Relaxed structures from a DFT study of interstitial H near the interface of amorphous Al2O3 on amorphous SiO2

They can include metastable forms and reference structures, such as a clean host or a free molecule. Learned potentials proposed many of the starting structures, and made any amorphous part.

A periodic cell (Al52HO148Si35, charge -1), relaxed in r2SCAN:
236
Lattice="11 0 0 0 11 0 0 0 24.3453" pbc="T T T"
Al 5.399 1.014 0.115
Al 1.719 8.863 0.101
Al 2.509 2.855 0.173
Si 7.118 7.588 0.338
O 3.951 8.842 0.32
O 1.008 2.028 0.442
Si 8.947 5.357 0.426
O 3.046 6.073 0.374
O 4.164 2.212 0.505
O 10.934 9.229 0.458
Al 5.993 4.957 0.609
O 2.177 10.542 0.582
Al 0.446 0.232 0.655
Al 10.53 2.882 0.861
O 9.618 1.419 1.204
O 7.685 4.585 1.171
O 6.069 6.665 1.234
Al 9.913 8.171 1.347
O 8.098 8.445 1.357
O 9.807 6.316 1.488
Al 3.656 10.162 1.515
O 5.118 0.203 1.728
O 1.833 8.069 1.73
O 2.649 3.611 1.817
Al 2.456 6.441 1.951
O 5.467 4.182 2.078
Al 4.224 2.984 2.168
O 10.899 3.656 2.412
O 0.536 10.918 2.543
Al 8.549 1.284 2.564
O 7.511 10.883 2.831
Al 10.404 5.323 2.943
O 10.459 8.627 2.881
Al 1.199 9.267 2.939
O 7.129 2.333 3.018
Al 7.162 4.197 2.989
O 1.267 5.594 2.955
Al 5.444 6.837 2.986
Al 7.415 9.14 2.968
O 5.826 8.501 3.119
Al 5.937 0.901 3.236
Al 1.531 3.724 3.193
O 3.032 9.961 3.159
O 3.71 6.522 3.26
O 4.457 2.045 3.644
O 8.788 4.568 3.621
Al 0.311 0.918 3.938
O 9.588 1.423 3.998
O 1.635 2.047 3.961
O 6.367 5.643 3.977
O 8.37 8.392 4.211
O 10.262 6.306 4.39
O 2.762 4.104 4.472
Al 10.223 8.028 4.499
O 1.034 8.611 4.611
Al 3.881 10.308 4.648
O 5.565 10.886 4.688
Al 3.046 5.786 4.797
Al 3.165 2.372 4.992
Al 9.172 5.215 5.331
Al 9.414 2.385 5.462
O 10.856 3.345 5.468
O 0.221 10.952 5.5
O 3.012 0.55 5.602
O 3.618 8.837 5.628
Al 6.244 5.952 5.802
O 4.423 5.719 5.855
Al 7.885 8.228 5.897
O 8.339 3.674 5.999
Al 1.949 8.356 6.016
O 8.035 6.395 6.051
Al 6.503 0.068 6.236
O 2.029 6.617 6.178
O 7.98 10.068 6.179
O 6.133 7.724 6.289
O 9.849 8.367 6.29
Al 9.697 10.466 6.492
Al 1.609 0.18 6.584
O 6.56 1.699 6.647
O 3.546 2.977 6.713
O 9.474 1.269 6.808
O 10.3 5.493 6.773
Al 4.75 8.562 6.927
Al 0.004 3.955 7.065
O 6.118 4.625 7.087
Al 7.132 3.199 7.168
Al 4.351 4.57 7.289
O 5.613 10.036 7.292
O 1.721 9.55 7.376
O 1.284 1.473 7.727
O 1.573 4.258 7.718
Al 9.822 6.924 7.657
Al 1.862 5.972 7.877
O 10.142 10.503 8.232
Al 2.535 2.821 8.264
Al 10.528 1.336 8.369
O 10.153 3.136 8.417
O 3.565 5.895 8.376
O 0.473 6.982 8.499
O 8.766 8.132 8.574
O 4.014 8.776 8.561
O 8.724 5.709 8.805
O 7.387 3.305 8.983
O 4.266 3.634 9.014
Al 2.442 9.413 9.032
Al 5.731 9.636 9.027
Al 8.953 9.728 9.265
Al 8.999 4.061 9.384
O 7.342 10.411 9.363
Al 7.745 7.01 9.452
O 5.077 0.153 9.734
O 6.232 7.946 9.676
Al 5.853 3.664 9.852
O 1.934 2.751 9.957
O 2.441 10.881 9.991
O 10.85 1.055 10.213
Al 3.737 5.342 10.153
O 1.769 5.475 10.206
Al 0.694 6.901 10.271
O 1.91 8.235 10.326
O 5.643 5.302 10.433
Al 6.688 0.672 10.541
Al 1.6 1.262 10.832
O 9.791 4.163 10.938
O 9.536 9.889 10.878
O 8.311 1.254 10.958
O 5.94 2.428 11.137
O 4.021 6.882 11.144
Al 4.043 10.849 11.114
Si 9.667 0.438 11.239
O 7.794 6.758 11.187
O 10.339 7.274 11.229
Al 1.526 3.975 11.294
Al 5.871 6.984 11.261
Si 2.954 8.003 11.632
O 3.333 4.16 11.71
O 3.707 9.347 11.893
O 3.134 1.037 12.046
O 5.833 10.924 11.964
O 0.96 2.378 12.222
Si 9.071 7.092 12.189
O 7.609 3.994 12.305
Si 9.192 4.304 12.438
Si 6.446 2.971 12.639
O 0.918 4.966 12.631
O 10.192 0.641 12.753
O 2.024 7.391 12.781
O 6.019 7.77 12.832
O 9.281 5.769 13.091
O 8.591 8.263 13.192
Si 3.708 4.025 13.306
Si 10.808 2.022 13.35
O 5.314 3.868 13.369
Si 6.092 0.245 13.529
O 6.854 1.693 13.55
O 9.761 3.216 13.458
Si 1.666 6.002 13.579
Si 3.238 1.106 13.684
Si 7.09 8.414 13.844
O 3.11 2.685 14.026
O 3.087 5.316 14.069
O 4.639 0.492 14.198
O 6.886 10.018 14.169
O 2.083 0.16 14.298
O 0.718 6.468 14.774
O 0.191 1.742 14.886
O 7.042 7.71 15.298
Si 1.103 0.575 15.528
O 0.245 10.367 16.128
Si 0.006 6.492 16.204
O 9.793 5.417 16.316
O 10.405 7.964 16.51
O 2.055 1.209 16.645
Si 6.884 7.773 16.901
O 1.137 6.148 17.29
O 5.445 7.149 17.299
Si 10.726 9.348 17.281
O 7.08 9.341 17.383
O 8.155 1.115 17.587
O 1.664 3.602 17.552
Si 8.834 5.386 17.631
O 7.872 6.678 17.571
O 8.104 3.916 17.709
O 3.128 7.985 17.844
Si 1.888 2.076 17.984
O 9.447 9.927 18.055
Si 7.961 10.537 18.115
Si 1.899 5.064 18.192
O 3.481 5.432 18.188
Si 4.225 6.882 18.296
O 0.807 9.088 18.435
Si 7.971 2.493 18.501
O 3.054 10.334 18.846
O 0.682 1.425 18.866
O 3.239 1.942 18.864
O 9.765 5.675 18.911
Si 2.327 8.904 18.889
O 6.485 2.26 19.138
O 7.261 10.773 19.574
O 1.208 5.062 19.664
Si 3.337 0.605 19.785
O 9.013 2.577 19.759
O 4.657 7.076 19.855
Si 6.32 0.987 20.153
Si 10.755 5.594 20.18
O 4.816 0.477 20.332
O 2.419 8.204 20.345
Si 0.634 1.076 20.475
O 10.514 10.953 20.767
O 2.158 0.669 20.905
O 0.002 6.988 20.913
Si 3.675 7.487 21.105
O 0.193 2.422 21.239
Si 9.709 3.052 21.165
O 9.966 4.638 21.219
O 6.694 1.493 21.612
O 3.334 6.198 22
O 4.411 8.604 21.999
O 9.952 8.896 22.247
Si 10.036 10.51 22.288
O 8.835 2.603 22.443
Si 0.036 7.703 22.366
O 8.517 10.983 22.651
Si 7.783 1.412 22.79
O 1.494 8.155 22.888
O 2.619 3.969 23.228
O 0.049 0.214 23.273
H 10.529 6.718 23.345
O 5.011 10.799 23.322
Si 3.503 5.308 23.358
Si 4.905 9.212 23.39
O 5.098 4.945 23.525
O 6.38 8.544 23.674
O 8.079 6.486 23.927
O 6.988 1.643 24.178
O 9.935 4.24 24.258

A periodic cell (Al52HO148Si35, charge +1), relaxed in r2SCAN:
236
Lattice="11 0 0 0 11 0 0 0 24.3453" pbc="T T T"
Al 2.377 8.456 0.044
Al 5.337 1.046 0.117
Al 2.465 2.941 0.135
O 2.85 6.387 0.217
O 0.986 1.994 0.294
Si 7.083 7.479 0.255
O 4.171 8.777 0.315
Si 8.826 5.223 0.433
O 4.054 2.207 0.479
Al 5.932 4.864 0.603
O 2.35 10.347 0.564
Al 0.832 0.249 0.713
Al 10.463 2.86 0.778
O 9.381 1.595 1.125
O 7.6 4.385 1.123
O 6.03 6.59 1.175
O 8.063 8.357 1.249
Al 9.814 7.803 1.259
Al 3.801 10.066 1.6
O 5.114 0.237 1.715
O 9.503 6.074 1.652
O 1.85 8.06 1.693
O 2.593 3.708 1.757
Al 2.35 6.377 1.955
O 5.389 4.146 2.087
Al 4.131 2.975 2.18
O 10.875 3.6 2.319
Al 8.479 1.319 2.548
O 0.578 10.901 2.464
O 10.492 8.572 2.614
Al 7.379 9.143 2.845
O 7.471 10.883 2.766
O 1.143 5.568 2.925
Al 5.399 6.827 2.935
O 5.764 8.516 2.933
Al 1.23 9.236 2.884
Al 7.088 4.15 3.021
Al 10.283 5.178 2.997
O 7.051 2.314 3.082
Al 1.47 3.717 3.181
O 3.653 6.479 3.197
O 3.035 9.929 3.17
Al 5.899 0.9 3.259
O 4.383 2.015 3.624
O 8.727 4.418 3.676
Al 0.293 0.896 3.902
O 9.584 1.411 3.934
O 1.614 2.032 3.873
O 6.339 5.654 3.924
O 8.356 8.414 4.085
O 10.139 6.3 4.325
Al 10.174 8.028 4.349
O 2.728 4.102 4.414
O 0.966 8.568 4.513
Al 3.839 10.316 4.685
O 5.526 10.862 4.672
Al 3.012 5.778 4.801
Al 3.122 2.372 4.986
Al 9.392 2.411 5.394
O 10.842 3.39 5.377
Al 9.114 5.219 5.356
O 0.226 10.917 5.429
O 2.961 0.566 5.587
O 3.538 8.829 5.609
O 4.394 5.724 5.826
Al 6.205 5.968 5.771
Al 7.864 8.245 5.806
O 8.351 3.677 6.049
O 7.981 6.418 6.007
Al 1.854 8.349 5.976
O 1.979 6.61 6.138
O 6.079 7.761 6.148
O 7.951 10.073 6.099
Al 6.479 0.062 6.227
O 9.818 8.383 6.181
Al 9.671 10.457 6.433
Al 1.567 0.172 6.58
O 6.54 1.703 6.596
O 9.493 1.269 6.715
O 3.51 2.99 6.674
O 10.279 5.515 6.733
Al 4.704 8.549 6.892
Al 10.972 3.962 7.014
O 6.094 4.626 7.03
Al 7.102 3.196 7.163
Al 4.333 4.567 7.279
O 1.664 9.537 7.348
O 5.575 10.022 7.259
Al 9.802 6.936 7.636
O 1.249 1.485 7.688
O 1.539 4.26 7.675
Al 1.835 5.969 7.87
Al 2.507 2.829 8.244
O 10.101 10.513 8.174
Al 10.494 1.343 8.33
O 3.543 5.893 8.348
O 10.116 3.14 8.362
O 0.453 7 8.469
O 8.737 8.145 8.518
O 3.971 8.762 8.523
O 8.707 5.725 8.769
O 7.356 3.32 8.964
O 4.252 3.623 8.969
Al 2.404 9.397 9.018
Al 5.695 9.627 9.002
Al 8.921 9.739 9.224
O 7.309 10.416 9.311
Al 8.977 4.071 9.352
Al 7.727 7.025 9.429
O 6.202 7.944 9.649
O 5.042 0.134 9.717
Al 5.822 3.662 9.845
O 1.912 2.754 9.93
O 2.409 10.873 9.964
Al 3.711 5.358 10.145
O 10.822 1.058 10.17
O 1.741 5.478 10.17
Al 0.665 6.904 10.251
O 1.882 8.23 10.33
O 5.606 5.304 10.412
Al 6.659 0.66 10.515
Al 1.573 1.262 10.802
O 9.513 9.889 10.834
O 8.285 1.248 10.92
O 9.786 4.176 10.899
O 5.909 2.409 11.11
O 3.99 6.888 11.148
Al 4.014 10.837 11.103
Si 9.644 0.437 11.203
O 7.768 6.768 11.162
O 10.308 7.275 11.2
Al 1.501 3.98 11.274
Al 5.848 6.982 11.256
Si 2.917 8.003 11.648
O 3.313 4.165 11.681
O 3.672 9.347 11.901
O 5.821 10.902 11.942
O 3.098 1.023 12.035
O 0.936 2.387 12.187
O 7.589 3.985 12.238
Si 9.046 7.093 12.167
Si 9.168 4.306 12.395
Si 6.439 2.955 12.605
O 0.909 4.976 12.622
O 10.179 0.642 12.717
O 1.993 7.398 12.813
O 6.009 7.739 12.848
O 9.254 5.766 13.065
O 8.578 8.262 13.179
Si 10.782 2.031 13.309
O 5.309 3.853 13.337
Si 3.706 4.025 13.274
O 9.728 3.217 13.419
Si 6.086 0.234 13.504
O 6.86 1.678 13.514
Si 1.665 5.989 13.589
Si 3.234 1.114 13.669
Si 7.083 8.402 13.843
O 3.096 2.693 14.001
O 3.099 5.316 14.048
O 4.638 0.505 14.174
O 6.861 10.003 14.168
O 2.1 0.188 14.351
O 0.175 1.777 14.852
O 0.755 6.372 14.857
O 7.087 7.709 15.319
Si 1.08 0.631 15.526
O 0.211 10.421 16.116
Si 0.049 6.501 16.276
O 9.854 5.429 16.528
O 10.441 7.984 16.509
O 1.964 1.275 16.704
Si 6.907 7.788 16.912
O 5.479 7.118 17.303
Si 10.727 9.386 17.253
O 1.134 6.206 17.435
O 7.072 9.367 17.391
O 8.173 1.145 17.602
O 7.918 6.758 17.674
O 1.593 3.62 17.778
O 8.128 3.981 17.843
Si 8.852 5.455 17.795
O 3.167 8.037 17.813
Si 1.863 2.068 18.081
O 9.455 9.943 18.067
Si 7.969 10.55 18.105
Si 1.882 5.107 18.324
O 3.461 5.478 18.31
Si 4.243 6.92 18.289
O 0.818 9.149 18.412
Si 7.982 2.51 18.512
O 3.242 1.932 18.923
Si 2.326 8.916 18.86
O 0.718 1.334 19.013
O 3.078 10.328 18.96
O 6.515 2.283 19.175
O 9.682 5.712 19.201
O 7.302 10.787 19.584
O 9.062 2.559 19.782
O 1.181 5.153 19.818
O 4.688 7.185 19.843
Si 3.391 0.613 19.856
Si 6.372 0.996 20.17
O 2.342 8.144 20.293
O 4.872 0.499 20.394
Si 10.761 5.641 20.38
Si 0.754 1.116 20.63
Si 3.652 7.54 21.047
O 2.267 0.71 21.051
O 10.604 0.162 21.224
Si 9.736 2.866 21.193
O 0.314 2.551 21.257
O 9.891 4.544 21.435
O 10.996 6.714 21.512
O 6.805 1.514 21.608
O 3.318 6.248 21.942
O 4.313 8.675 21.992
O 9.934 8.891 22.083
H 10.05 4.661 22.422
O 8.975 2.421 22.525
Si 9.958 10.427 22.541
Si 0.043 7.864 22.655
O 8.442 10.912 22.847
Si 7.759 1.373 22.882
O 1.543 8.379 22.897
O 2.422 4.123 23.254
Si 3.382 5.409 23.319
Si 5.039 9.212 23.305
O 5.145 10.786 23.316
O 6.441 8.412 23.493
O 4.912 4.939 23.602
O 7.981 6.306 23.874
O 10.802 10.549 23.889
O 9.927 4.273 24.116
O 10.525 7.404 24.108
O 6.881 1.763 24.168

A periodic cell (Al52HO148Si35, charge +1), relaxed in r2SCAN:
236
Lattice="11 0 0 0 11 0 0 0 24.3453" pbc="T T T"
Al 2.39 8.443 0.03
Al 5.345 1.05 0.106
Al 2.48 2.939 0.128
O 2.851 6.393 0.21
Si 7.087 7.508 0.237
O 1.005 1.975 0.297
O 4.187 8.759 0.308
Si 8.809 5.294 0.424
O 4.061 2.209 0.477
Al 5.947 4.856 0.569
O 2.387 10.34 0.557
Al 0.875 0.219 0.711
Al 10.497 2.804 0.795
O 9.345 1.622 1.116
O 7.635 4.377 1.064
O 6.058 6.583 1.155
Al 9.849 7.82 1.231
O 8.087 8.365 1.23
Al 3.833 10.046 1.596
O 5.127 0.24 1.71
O 9.502 6.083 1.652
O 1.859 8.062 1.686
O 2.604 3.713 1.752
Al 2.355 6.38 1.947
O 5.421 4.141 2.061
Al 4.146 2.982 2.169
O 10.882 3.623 2.28
O 0.604 10.9 2.463
Al 8.476 1.324 2.553
O 10.507 8.572 2.605
Al 7.394 9.146 2.831
O 7.479 10.887 2.768
O 1.144 5.573 2.916
Al 5.407 6.826 2.915
O 5.777 8.516 2.896
Al 1.251 9.232 2.885
Al 7.09 4.15 3.022
Al 10.288 5.186 2.997
O 7.055 2.319 3.089
Al 1.48 3.729 3.173
O 3.661 6.479 3.187
O 3.054 9.919 3.164
Al 5.899 0.902 3.255
O 4.389 2.026 3.616
O 8.733 4.424 3.655
Al 0.308 0.891 3.899
O 9.603 1.422 3.918
O 1.611 2.046 3.865
O 6.341 5.654 3.909
O 8.364 8.417 4.074
O 10.145 6.305 4.321
Al 10.182 8.034 4.343
O 2.733 4.113 4.408
O 0.976 8.565 4.511
Al 3.843 10.315 4.684
O 5.528 10.863 4.666
Al 3.017 5.788 4.805
Al 3.128 2.38 4.979
Al 9.402 2.42 5.382
O 10.837 3.424 5.355
Al 9.123 5.222 5.353
O 0.234 10.916 5.422
O 2.96 0.571 5.572
O 3.542 8.831 5.61
O 4.403 5.731 5.819
Al 6.211 5.974 5.762
Al 7.872 8.25 5.797
O 8.351 3.68 6.029
O 7.984 6.422 5.989
Al 1.857 8.349 5.983
O 1.987 6.611 6.147
O 6.085 7.768 6.135
O 7.957 10.079 6.086
Al 6.484 0.064 6.222
O 9.822 8.39 6.172
Al 9.676 10.462 6.427
Al 1.573 0.175 6.577
O 6.548 1.706 6.584
O 9.507 1.277 6.699
O 3.519 2.994 6.662
O 10.28 5.525 6.731
Al 4.711 8.55 6.892
Al 10.983 3.975 7.003
O 6.102 4.63 7.017
Al 7.108 3.199 7.154
Al 4.343 4.571 7.274
O 1.667 9.544 7.347
O 5.581 10.024 7.254
Al 9.81 6.944 7.641
O 1.255 1.494 7.675
O 1.551 4.264 7.663
Al 1.845 5.971 7.894
Al 2.519 2.833 8.238
O 10.102 10.524 8.166
Al 10.502 1.353 8.324
O 10.121 3.15 8.346
O 3.561 5.896 8.344
O 0.457 7.011 8.469
O 8.74 8.155 8.51
O 3.974 8.768 8.518
O 8.709 5.735 8.762
O 7.363 3.327 8.953
O 4.263 3.621 8.956
Al 2.41 9.406 9.019
Al 5.699 9.635 9.001
Al 8.925 9.748 9.22
Al 8.983 4.081 9.342
O 7.313 10.425 9.305
Al 7.731 7.036 9.425
O 6.205 7.952 9.641
O 5.046 0.142 9.712
Al 5.83 3.668 9.838
O 1.917 2.761 9.92
O 2.414 10.886 9.957
Al 3.723 5.367 10.143
O 1.748 5.488 10.14
O 10.828 1.07 10.161
Al 0.668 6.915 10.254
O 1.888 8.239 10.327
O 5.612 5.311 10.403
Al 6.664 0.669 10.513
Al 1.579 1.272 10.802
O 9.522 9.9 10.826
O 8.291 1.256 10.912
O 9.793 4.186 10.887
O 5.915 2.416 11.101
O 3.995 6.895 11.143
Al 4.021 10.85 11.103
Si 9.651 0.448 11.197
O 7.769 6.777 11.156
O 10.305 7.288 11.192
Al 1.504 3.99 11.261
Al 5.853 6.991 11.254
Si 2.924 8.012 11.646
O 3.316 4.176 11.666
O 3.682 9.355 11.89
O 5.822 10.915 11.938
O 3.093 1.026 12.036
O 0.941 2.403 12.178
O 7.595 3.991 12.22
Si 9.046 7.104 12.165
Si 9.174 4.314 12.384
Si 6.444 2.965 12.597
O 0.912 5.001 12.594
O 10.192 0.653 12.707
O 1.995 7.412 12.807
O 6.011 7.751 12.841
O 9.257 5.772 13.054
O 8.577 8.271 13.176
Si 10.791 2.042 13.305
O 5.313 3.868 13.32
Si 3.709 4.036 13.263
O 9.733 3.226 13.406
Si 6.089 0.245 13.502
O 6.862 1.69 13.507
Si 1.663 6.001 13.582
Si 3.232 1.123 13.672
Si 7.082 8.41 13.845
O 3.101 2.705 13.99
O 3.099 5.326 14.032
O 4.641 0.516 14.169
O 6.864 10.014 14.161
O 2.102 0.201 14.362
O 0.183 1.791 14.845
O 0.75 6.374 14.845
O 7.078 7.716 15.315
Si 1.069 0.637 15.533
O 0.183 10.427 16.097
Si 0.05 6.495 16.274
O 9.85 5.429 16.511
O 10.452 7.983 16.503
O 1.939 1.264 16.728
Si 6.904 7.78 16.913
Si 10.725 9.387 17.246
O 5.472 7.111 17.296
O 1.143 6.193 17.419
O 7.071 9.358 17.394
O 8.185 1.134 17.611
O 7.91 6.741 17.657
O 1.576 3.611 17.786
Si 8.869 5.455 17.801
O 3.166 8.033 17.808
O 8.163 3.969 17.86
Si 1.843 2.062 18.105
O 9.454 9.926 18.072
Si 7.971 10.542 18.112
Si 1.866 5.1 18.338
O 3.451 5.469 18.311
Si 4.235 6.907 18.281
O 0.835 9.178 18.391
Si 8.012 2.5 18.533
Si 2.334 8.926 18.85
O 3.232 1.933 18.934
O 0.711 1.321 19.047
O 3.104 10.328 18.958
O 6.53 2.282 19.174
O 9.707 5.753 19.175
O 7.298 10.778 19.59
O 9.073 2.508 19.811
O 1.175 5.143 19.823
O 4.684 7.175 19.837
Si 3.396 0.613 19.862
Si 6.38 1 20.17
O 2.343 8.161 20.288
O 4.878 0.514 20.404
Si 10.734 5.596 20.41
Si 0.75 1.081 20.663
Si 3.645 7.54 21.031
O 2.278 0.693 21.062
Si 9.752 2.947 21.201
O 10.66 0.059 21.262
O 0.299 2.484 21.327
O 9.938 4.547 21.423
O 0.012 6.771 21.445
O 6.814 1.519 21.61
O 3.304 6.255 21.938
O 4.308 8.667 21.989
O 9.853 8.856 22.204
O 8.969 2.49 22.549
Si 0.027 7.832 22.646
Si 9.954 10.408 22.585
Si 7.774 1.419 22.879
O 1.51 8.4 22.912
O 8.461 10.96 22.874
H 10.11 4.436 23.103
O 2.403 4.13 23.262
Si 3.372 5.413 23.307
Si 5.035 9.218 23.29
O 5.128 10.791 23.313
O 6.451 8.441 23.48
O 4.9 4.935 23.593
O 7.987 6.34 23.838
O 10.781 10.523 23.955
O 9.983 4.329 24.1
O 10.554 7.296 24.106
O 6.873 1.791 24.163

A periodic cell (Al52HO148Si35, charge -1), relaxed in r2SCAN:
236
Lattice="11 0 0 0 11 0 0 0 24.3453" pbc="T T T"
Al 2.141 8.532 0.006
Al 5.374 0.975 0.124
Al 2.497 2.827 0.095
H 1.885 6.772 0.086
O 0.947 1.986 0.227
Si 7.097 7.504 0.235
O 4.003 8.784 0.195
Si 8.745 5.21 0.415
O 4.126 2.163 0.467
Al 5.669 4.966 0.647
O 3.777 5.659 0.578
O 2.174 10.398 0.595
Al 0.62 0.293 0.766
Al 10.478 2.871 0.812
O 7.474 4.469 1.122
O 9.546 1.483 1.21
O 6.075 6.66 1.208
Al 9.82 7.81 1.183
O 8.081 8.41 1.22
O 9.479 6.102 1.607
Al 3.653 10.021 1.569
O 5.073 0.134 1.705
Al 2.488 6.396 1.717
O 2.553 3.449 1.766
O 2.133 8.191 1.801
Al 4.147 2.899 2.165
O 5.359 4.115 2.16
O 10.875 3.561 2.393
O 10.593 8.492 2.547
O 0.502 10.913 2.54
Al 8.495 1.295 2.551
O 1.228 5.568 2.72
Al 7.415 9.129 2.815
O 7.478 10.867 2.754
Al 7.086 4.154 2.947
Al 10.338 5.213 2.893
Al 5.418 6.848 2.943
Al 1.265 9.281 2.889
O 7.06 2.291 3.042
O 5.817 8.519 3.032
Al 1.5 3.723 3.143
Al 5.902 0.855 3.213
O 3.687 6.515 3.19
O 3.006 10.088 3.212
O 4.381 1.966 3.638
O 8.734 4.447 3.632
Al 0.268 0.934 3.948
O 6.354 5.663 3.929
O 9.536 1.384 3.996
O 1.597 2.049 3.964
O 8.438 8.427 4.05
O 10.241 6.265 4.295
Al 10.229 8.002 4.293
O 2.726 4.127 4.407
O 0.956 8.637 4.525
Al 3.055 5.809 4.717
Al 3.858 10.393 4.69
O 5.56 10.879 4.686
Al 3.116 2.391 4.983
Al 9.144 5.197 5.285
Al 9.351 2.388 5.436
O 10.808 3.334 5.439
O 0.22 10.951 5.485
O 3.566 8.876 5.596
O 2.995 0.601 5.661
Al 6.223 5.967 5.743
O 4.396 5.75 5.82
Al 7.898 8.237 5.754
Al 1.888 8.386 5.943
O 8.322 3.685 6.035
O 8.018 6.412 5.964
O 1.992 6.642 6.078
O 7.971 10.061 6.088
Al 6.507 0.068 6.219
O 6.119 7.756 6.161
O 9.831 8.354 6.178
Al 9.684 10.449 6.442
Al 1.579 0.197 6.599
O 6.538 1.698 6.652
O 3.496 3.03 6.686
O 10.282 5.506 6.712
O 9.444 1.254 6.772
Al 4.736 8.565 6.861
Al 10.944 3.952 7.037
O 6.085 4.649 7.048
Al 7.086 3.213 7.163
Al 4.319 4.602 7.259
O 1.681 9.545 7.346
O 5.609 10.026 7.26
Al 9.796 6.945 7.578
O 1.24 1.493 7.723
O 1.508 4.274 7.698
Al 1.814 5.989 7.762
Al 2.49 2.853 8.249
O 10.115 10.493 8.19
Al 10.479 1.335 8.339
O 3.496 5.907 8.333
O 10.1 3.133 8.392
O 0.451 6.985 8.443
O 8.752 8.134 8.525
O 3.993 8.768 8.505
O 8.696 5.711 8.752
O 7.338 3.321 8.973
O 4.223 3.658 8.99
Al 2.421 9.396 8.999
Al 5.699 9.623 8.992
Al 8.924 9.726 9.226
O 7.312 10.408 9.328
Al 8.958 4.07 9.358
Al 7.733 7.015 9.413
O 6.21 7.938 9.642
O 5.038 0.128 9.718
Al 5.805 3.668 9.843
O 1.908 2.748 9.948
O 2.409 10.866 9.968
Al 3.684 5.35 10.123
O 10.81 1.049 10.186
O 1.737 5.465 10.225
Al 0.667 6.888 10.218
O 1.883 8.223 10.3
O 5.6 5.306 10.411
Al 6.651 0.658 10.514
Al 1.563 1.251 10.807
O 9.503 9.879 10.843
O 8.272 1.241 10.938
O 9.761 4.163 10.908
O 5.897 2.418 11.116
O 7.774 6.753 11.149
O 3.989 6.883 11.122
Al 4.005 10.832 11.105
Si 9.631 0.426 11.213
Al 5.846 6.978 11.233
O 10.318 7.256 11.19
Al 1.503 3.966 11.297
Si 2.91 7.989 11.619
O 3.312 4.149 11.7
O 3.663 9.333 11.89
O 5.798 10.914 11.943
O 3.081 0.999 12.057
O 0.927 2.359 12.206
Si 9.051 7.08 12.153
O 7.578 3.988 12.266
Si 9.163 4.293 12.408
Si 6.421 2.962 12.612
O 10.16 0.623 12.729
O 0.896 4.931 12.655
O 1.985 7.372 12.773
O 6.008 7.753 12.814
O 9.255 5.759 13.062
O 8.577 8.25 13.162
Si 10.772 2.005 13.33
Si 3.692 4.023 13.293
O 9.72 3.197 13.427
O 5.297 3.857 13.356
Si 6.076 0.239 13.504
O 6.842 1.684 13.518
Si 1.645 5.984 13.583
Si 3.219 1.103 13.693
Si 7.08 8.406 13.822
O 3.091 2.685 14.017
O 3.081 5.316 14.058
O 6.876 10.012 14.135
O 4.631 0.494 14.185
O 2.097 0.186 14.399
O 0.712 6.427 14.803
O 0.147 1.73 14.871
O 7.043 7.731 15.294
Si 1.063 0.607 15.579
Si 0.02 6.501 16.241
O 0.234 10.371 16.165
O 9.831 5.418 16.449
O 10.389 7.973 16.487
O 1.911 1.264 16.762
Si 6.884 7.805 16.897
O 1.162 6.209 17.333
O 5.442 7.179 17.29
Si 10.715 9.331 17.296
O 7.091 9.379 17.38
O 8.194 1.146 17.609
O 7.859 6.715 17.586
O 1.662 3.644 17.721
Si 8.882 5.487 17.772
O 8.228 3.984 17.928
O 3.215 8.15 17.906
Si 1.88 2.108 18.12
O 9.46 9.934 18.093
Si 7.982 10.562 18.127
Si 1.864 5.138 18.299
O 3.44 5.533 18.277
Si 4.24 6.958 18.32
O 0.772 8.998 18.455
Si 8.04 2.496 18.577
O 3.297 1.911 18.877
O 9.787 5.988 19.024
Si 2.268 8.873 18.99
O 0.756 1.487 19.135
O 6.536 2.284 19.172
O 2.819 10.351 19.221
O 7.316 10.796 19.6
O 9.072 2.412 19.847
O 1.133 5.152 19.753
Si 3.367 0.675 19.932
O 4.726 7.09 19.875
Si 6.365 1.003 20.174
O 4.882 0.428 20.296
Si 10.69 5.661 20.336
O 2.36 7.959 20.324
Si 0.793 1.297 20.769
O 9.713 4.646 21.134
Si 3.708 7.465 21.098
O 2.353 1.023 21.167
Si 9.67 3.059 21.228
O 10.804 0.165 21.316
O 0.234 2.66 21.412
O 0.03 6.769 21.423
O 6.674 1.531 21.641
O 4.355 8.714 21.881
O 9.867 8.922 21.996
O 3.468 6.272 22.151
O 8.841 2.565 22.515
Si 0.02 7.918 22.545
Si 9.963 10.438 22.514
O 8.46 10.996 22.672
Si 7.736 1.425 22.84
O 1.469 8.597 22.761
O 2.653 3.991 23.196
O 5.311 4.699 23.314
Si 3.745 5.165 23.311
Si 4.965 9.213 23.267
O 5.078 10.787 23.278
O 6.376 8.441 23.525
O 8.02 6.376 23.853
O 10.556 7.512 24.038
O 10.65 10.475 23.96
O 6.956 1.619 24.23
O 9.854 4.214 24.242
